Relaxed structures: Pm-3m Ba3SnO(100) on Pm-3m NbRh3(100)

1 cell of Ba3SnO(100) on 2 of NbRh3(100), with [001] along [011]; the film is strained by +0.4% and +0.4% in the plane and −0.1% along its normal. The learned potential PET-MAD placed the film on the substrate, for up to three pairs of terminations. DFT then relaxed up to 6 Å on each side of the interface, with the rest of the substrate held and the rest of the film rigid, and the same atoms of each slab alone.

The interface (9 Ba, 6 Nb, 3 O, 18 Rh and 3 Sn atoms), relaxed in r2SCAN+rVV10:
39
Lattice="3.8597 3.8597 0 -3.8597 3.8597 0 0 0 38.4" pbc="T T F"
Rh -1.93 1.93 6.54
Rh 1.93 1.93 6.54
Nb -3.857 3.859 6.587
Nb 0.002 3.859 6.587
Rh -0.001 1.928 8.398
Rh -1.932 3.86 8.399
Rh 1.928 3.86 8.399
Rh -0.001 5.788 8.398
Rh -1.929 1.93 10.348
Rh 1.93 1.93 10.348
Nb -0.001 0.001 10.386
Nb -0.001 3.86 10.386
Rh -0.003 1.93 12.255
Rh -1.93 3.857 12.255
Rh 1.929 3.863 12.255
Rh 0.003 5.79 12.255
Rh 1.929 1.93 14.149
Rh -1.93 1.931 14.211
Nb 0 0.001 14.288
Nb 0 3.86 14.288
Rh 0.019 1.93 16.055
Rh 1.929 3.841 16.055
Rh -1.93 3.88 16.055
Rh -0.02 5.79 16.055
Sn 1.928 1.931 18.089
Ba -1.933 1.932 18.332
Ba -0.002 0.004 20.991
Ba -0.003 3.864 20.991
O -1.934 1.934 21.115
Ba -1.934 1.934 23.712
Sn 1.928 1.933 23.712
Ba -0.004 0.004 26.427
O -1.933 1.934 26.428
Ba -0.002 3.862 26.427
Ba 1.92 5.789 29.148
Sn 1.928 1.931 29.335
O -1.927 1.931 31.7
Ba -0.003 3.849 31.873
Ba 3.855 3.858 31.868

The strained slab of Pm-3m Ba3SnO(100) alone (9 Ba, 3 O and 3 Sn atoms), relaxed in r2SCAN+rVV10:
15
Lattice="3.8597 3.8597 0 -3.8597 3.8597 0 0 0 26.88" pbc="T T F"
Ba -1.939 1.944 6.617
Sn 1.921 1.944 7.125
Ba -0.009 0.014 9.425
O -1.939 1.944 9.364
Ba -0.009 3.874 9.425
Ba -1.94 1.944 12.159
Sn 1.922 1.943 12.159
Ba -0.01 0.015 14.875
O -1.939 1.944 14.876
Ba -0.008 3.872 14.875
Ba 1.914 5.799 17.596
Sn 1.922 1.941 17.782
O -1.933 1.941 20.147
Ba -0.009 3.86 20.32
Ba 3.849 3.868 20.315

The interface (9 Ba, 6 Nb, 3 O, 18 Rh and 3 Sn atoms), relaxed in r2SCAN+rVV10:
39
Lattice="3.8597 3.8597 0 -3.8597 3.8597 0 0 0 40.32" pbc="T T F"
Rh 0.002 1.93 7.371
Rh -1.927 3.857 7.372
Rh 1.933 3.857 7.372
Rh 0.002 5.789 7.371
Nb 0 0 9.128
Nb 0 3.859 9.128
Rh -1.93 5.788 9.169
Rh 1.93 5.788 9.169
Rh 0.001 1.929 11.104
Rh -1.931 3.859 11.105
Rh 1.929 3.859 11.105
Rh 0.001 5.788 11.104
Nb 0 0.023 12.996
Nb 0 3.835 12.995
Rh -1.928 5.789 13.025
Rh 1.928 5.789 13.026
Rh 0 1.929 15.001
Rh -1.93 3.86 14.99
Rh 1.929 3.858 14.99
Rh -0.001 5.789 14.955
Nb 0.001 3.912 16.773
Nb 0.001 7.664 16.771
Rh -1.909 1.929 16.919
Rh 1.906 1.93 16.922
Sn -0.009 5.788 19.133
Ba -0.019 1.923 19.427
Ba -1.95 3.86 22.096
Ba 1.908 3.859 22.092
O -0.023 1.931 22.189
Ba -0.023 1.93 24.804
Sn -0.021 5.789 24.804
O -0.023 1.93 27.52
Ba -1.952 3.86 27.519
Ba 1.909 3.857 27.519
Ba -0.029 1.925 30.24
Sn -0.02 5.787 30.426
O -0.016 1.927 32.792
Ba 1.908 3.845 32.965
Ba -1.954 3.854 32.96

The interface (9 Ba, 6 Nb, 3 O, 18 Rh and 3 Sn atoms), relaxed in r2SCAN+rVV10:
39
Lattice="3.8597 3.8597 0 -3.8597 3.8597 0 0 0 40.32" pbc="T T F"
Rh 0.002 1.93 7.295
Rh -1.927 3.857 7.295
Rh 1.933 3.857 7.295
Rh 0.002 5.789 7.295
Nb 0 0 9.051
Nb 0 3.859 9.051
Rh -1.93 5.788 9.092
Rh 1.93 5.788 9.092
Rh 0.001 1.929 11.028
Rh -1.931 3.859 11.028
Rh 1.929 3.859 11.028
Rh 0.001 5.788 11.028
Rh 1.93 1.929 12.942
Nb 3.859 3.859 12.908
Rh 1.93 5.789 12.942
Nb -0.001 3.859 12.966
Rh -0.001 1.906 14.885
Rh -1.954 3.859 14.885
Rh 1.952 3.859 14.885
Rh -0.001 5.812 14.885
Nb -0.001 3.859 16.612
Rh 1.929 1.929 16.735
Rh 1.929 5.79 16.734
Nb 3.858 3.861 17.056
O 3.857 3.861 19.076
Ba 1.926 1.932 19.505
Ba 1.926 5.792 19.504
Sn -0.005 3.862 22.203
Ba 3.853 3.863 22.201
Ba 1.925 1.931 24.855
O 3.854 3.863 24.856
Ba 1.924 5.793 24.855
Sn -0.004 3.862 27.572
Ba 3.853 3.863 27.572
Ba -1.929 1.939 30.267
Ba 1.927 1.935 30.264
O -0.006 0.01 30.413
Sn -0.005 3.866 32.669
Ba 3.853 3.863 33.139

The strained slab of Pm-3m Ba3SnO(100) alone (9 Ba, 3 O and 3 Sn atoms), relaxed in r2SCAN+rVV10:
15
Lattice="3.8597 3.8597 0 -3.8597 3.8597 0 0 0 26.88" pbc="T T F"
Ba 1.916 1.935 6.53
Ba 1.914 5.796 6.533
O 3.844 3.865 6.741
Sn -0.015 3.867 9.169
Ba 3.843 3.868 9.302
Ba 1.916 1.937 12.019
O 3.844 3.87 12.02
Ba 1.914 5.8 12.019
Sn -0.014 3.869 14.736
Ba 3.843 3.87 14.736
Ba -1.939 1.945 17.431
Ba 1.918 1.941 17.429
O -0.016 0.017 17.577
Sn -0.014 3.873 19.834
Ba 3.844 3.87 20.303
